Relaxed structures: Fm-3m ScS(100) on F-43m AlAs(100)

5 cells of ScS(100) on 4 of AlAs(100), with [031] along [01-1]; the film is strained by −2.6% and −2.6% in the plane and +0.8% along its normal. The learned potential PET-MAD placed the film on the substrate, for up to three pairs of terminations. DFT then relaxed up to 6 Å on each side of the interface, with the rest of the substrate held and the rest of the film rigid, and the same atoms of each slab alone.

The interface (28 Al, 28 As, 25 S and 25 Sc atoms), relaxed in r2SCAN+rVV10:
106
Lattice="0 8.0146 0 -8.0146 0 0 0 0 44.8" pbc="T T F"
As -2.003 0.286 7.124
As -2.002 3.728 7.122
As -6.011 4.293 7.124
As -6.01 7.735 7.122
Al -6.008 2.007 7.3
Al -2.001 6.014 7.3
Al -4.006 4.005 8.593
Al 0 4.005 8.594
Al -8.013 8.013 8.593
Al -4.008 8.012 8.594
As -8 2 10.044
As -4.022 2.002 10.043
As -3.993 6.007 10.044
As -0.015 6.009 10.043
Al -6.011 2.004 11.456
Al -2.004 2.004 11.456
Al -6.011 6.011 11.456
Al -2.004 6.011 11.456
As -6.011 0 12.873
As -2.004 0 12.873
As -6.011 4.007 12.873
As -2.004 4.007 12.873
Al -4.007 0 14.29
Al 0 0 14.29
Al -4.007 4.007 14.29
Al 0 4.007 14.29
As -4.007 2.004 15.707
As 0 2.004 15.707
As -4.007 6.011 15.707
As 0 6.011 15.707
Al -6.011 2.004 17.123
Al -2.004 2.004 17.123
Al -6.011 6.011 17.123
Al -2.004 6.011 17.123
As -6.011 0 18.54
As -2.004 0 18.54
As -6.011 4.007 18.54
As -2.004 4.007 18.54
Al -3.994 0.052 19.942
Al -0.014 3.962 19.94
Al -0.006 0.01 19.971
Al -4.002 4.001 19.973
As -0.079 5.967 21.312
As -3.925 6.061 21.311
As -4.005 2.001 21.44
As -0.014 2.013 21.435
Al -6.008 6.014 22.528
Al -6.022 2.01 22.909
Al -2.006 2.013 22.932
Al -2.002 6.018 22.866
As -5.647 4.197 24.067
As -6.367 7.832 24.062
As -2.148 4.074 24.349
As -1.861 7.965 24.347
Al -4.165 0.713 24.66
Al -7.856 3.32 24.662
Sc -6.026 6.013 26.122
Sc -7.689 1.049 26.234
Sc -4.367 2.955 26.265
S -5.213 0.467 27.112
S -6.853 3.547 27.103
S -3.749 5.291 27.148
S -0.294 6.742 27.149
S -2.017 2.009 27.161
Sc -1.331 4.412 27.176
Sc -2.715 7.624 27.177
Sc -5.195 0.403 29.696
S -7.625 1.203 29.739
Sc -2.024 2.011 29.721
S -4.438 2.819 29.732
Sc -6.868 3.619 29.697
Sc -3.609 5.237 29.721
Sc -0.44 6.801 29.721
S -1.234 4.412 29.76
S -6.032 6.018 29.762
S -2.814 7.625 29.76
S -5.23 0.408 32.372
Sc -7.635 1.21 32.372
S -2.024 2.011 32.372
Sc -4.429 2.813 32.372
S -6.833 3.614 32.372
Sc -1.223 4.415 32.372
S -3.627 5.217 32.372
Sc -6.032 6.018 32.372
S -0.421 6.82 32.372
Sc -2.826 7.621 32.372
S -7.636 1.203 34.922
S -4.431 2.806 34.922
S -1.225 4.409 34.922
S -6.033 6.012 34.922
S -2.828 7.615 34.922
Sc -5.23 0.402 35.035
Sc -2.024 2.005 35.035
Sc -6.833 3.607 35.035
Sc -3.627 5.21 35.035
Sc -0.421 6.813 35.035
Sc -7.635 1.204 37.39
Sc -4.429 2.807 37.39
Sc -1.223 4.41 37.39
Sc -6.032 6.013 37.39
Sc -2.826 7.616 37.39
S -5.231 0.402 37.749
S -2.025 2.005 37.749
S -6.834 3.608 37.749
S -3.628 5.211 37.749
S -0.422 6.814 37.749

The strained slab of Fm-3m ScS(100) alone (25 S and 25 Sc atoms), relaxed in r2SCAN+rVV10:
50
Lattice="0 8.0146 0 -8.0146 0 0 0 0 24" pbc="T T F"
S -5.234 0.409 6.592
S -2.029 2.012 6.592
S -6.837 3.615 6.592
S -3.631 5.217 6.592
S -0.426 6.82 6.592
Sc -7.639 1.21 6.958
Sc -4.433 2.813 6.958
Sc -1.227 4.416 6.958
Sc -6.036 6.019 6.958
Sc -2.83 7.622 6.958
Sc -5.235 0.41 9.294
Sc -2.029 2.013 9.294
Sc -6.838 3.615 9.294
Sc -3.632 5.218 9.294
Sc -0.426 6.821 9.294
S -7.639 1.211 9.436
S -4.433 2.814 9.436
S -1.227 4.417 9.436
S -6.036 6.02 9.436
S -2.83 7.623 9.436
S -5.235 0.413 12.004
Sc -7.639 1.214 12.004
S -2.029 2.016 12.004
Sc -4.433 2.817 12.004
S -6.838 3.619 12.004
Sc -1.227 4.42 12.004
S -3.632 5.222 12.004
Sc -6.036 6.023 12.004
S -0.426 6.825 12.004
Sc -2.83 7.626 12.004
S -7.641 1.208 14.554
S -4.435 2.811 14.554
S -1.229 4.414 14.554
S -6.038 6.017 14.554
S -2.832 7.62 14.554
Sc -5.235 0.406 14.667
Sc -2.029 2.009 14.667
Sc -6.838 3.612 14.667
Sc -3.632 5.215 14.667
Sc -0.426 6.818 14.667
Sc -7.639 1.209 17.022
Sc -4.433 2.812 17.022
Sc -1.228 4.414 17.022
Sc -6.036 6.017 17.022
Sc -2.83 7.62 17.022
S -5.235 0.407 17.381
S -2.03 2.01 17.381
S -6.838 3.613 17.381
S -3.632 5.216 17.381
S -0.427 6.819 17.381

The interface (28 Al, 28 As, 25 S and 25 Sc atoms), relaxed in r2SCAN+rVV10:
106
Lattice="0 8.0146 0 -8.0146 0 0 0 0 46.08" pbc="T T F"
As -2.001 3.984 6.514
As -6.008 7.992 6.514
Al -4.533 0.002 8.31
Al -3.483 4.006 8.306
Al -0.526 4.009 8.31
Al -7.49 8.014 8.306
As -8.011 2.005 9.622
As -4.007 2.004 9.625
As -4.003 6.012 9.622
As 0 6.012 9.625
Al -6.011 2.027 11.053
Al -2.003 1.98 11.051
Al -6.01 5.987 11.051
Al -2.004 6.035 11.053
As -6.011 0 12.463
As -2.004 0 12.463
As -6.011 4.007 12.463
As -2.004 4.007 12.463
Al -4.007 0 13.88
Al 0 0 13.88
Al -4.007 4.007 13.88
Al 0 4.007 13.88
As -4.007 2.004 15.296
As 0 2.004 15.296
As -4.007 6.011 15.296
As 0 6.011 15.296
Al -6.011 2.004 16.713
Al -2.004 2.004 16.713
Al -6.011 6.011 16.713
Al -2.004 6.011 16.713
As -6.011 0 18.13
As -2.004 0 18.13
As -6.011 4.007 18.13
As -2.004 4.007 18.13
Al -4.007 0 19.547
Al 0 0 19.547
Al -4.007 4.007 19.547
Al 0 4.007 19.547
As -4.002 2.005 20.986
As -0.044 2.013 20.958
As -3.977 6.013 20.967
As -0.014 6.012 20.954
Al -6.048 2.025 22.343
Al -6.01 6.015 22.341
Al -2.011 2.016 22.444
Al -1.984 6.032 22.428
As -6.11 0.026 23.73
As -6.159 4.011 23.764
As -1.84 0.024 23.902
As -1.955 4.027 23.896
Al -4.019 7.616 24.806
Al -4.106 4.479 24.905
Al -8.007 4.275 25.476
Al -7.867 7.754 25.527
As -7.623 2.029 26.524
As -4.579 6.099 26.561
Sc -7.449 5.91 27.849
Sc -1.058 1.191 28.711
S -3.592 1.913 28.742
Sc -6.125 2.593 28.764
S -1.84 6.738 28.875
S -6.753 0.135 29.023
S -0.423 3.693 29.047
Sc -2.865 4.408 28.957
Sc -4.325 7.419 28.971
S -5.348 5.018 29.148
S -1.171 1.11 31.483
Sc -3.58 1.894 31.461
S -5.999 2.676 31.529
Sc -1.974 6.717 31.495
Sc -6.769 0.268 31.565
Sc -0.406 3.525 31.561
S -2.8 4.306 31.552
Sc -5.193 5.096 31.615
S -7.595 5.906 31.622
S -4.364 7.508 31.569
S -6.795 0.293 34.194
Sc -1.184 1.095 34.194
S -3.589 1.896 34.194
Sc -5.993 2.698 34.194
S -0.383 3.499 34.194
Sc -2.787 4.301 34.194
S -5.192 5.102 34.194
Sc -7.596 5.903 34.194
S -1.986 6.705 34.194
Sc -4.39 7.506 34.194
S -1.186 1.088 36.744
S -5.995 2.691 36.744
S -2.789 4.294 36.744
S -7.598 5.897 36.744
S -4.392 7.5 36.744
Sc -6.795 0.287 36.857
Sc -3.589 1.889 36.857
Sc -0.383 3.493 36.857
Sc -5.192 5.095 36.857
Sc -1.986 6.698 36.857
Sc -1.184 1.089 39.212
Sc -5.993 2.692 39.212
Sc -2.787 4.295 39.212
Sc -7.596 5.898 39.212
Sc -4.39 7.501 39.212
S -6.795 0.287 39.571
S -3.589 1.89 39.571
S -0.384 3.493 39.571
S -5.192 5.096 39.571
S -1.987 6.699 39.571
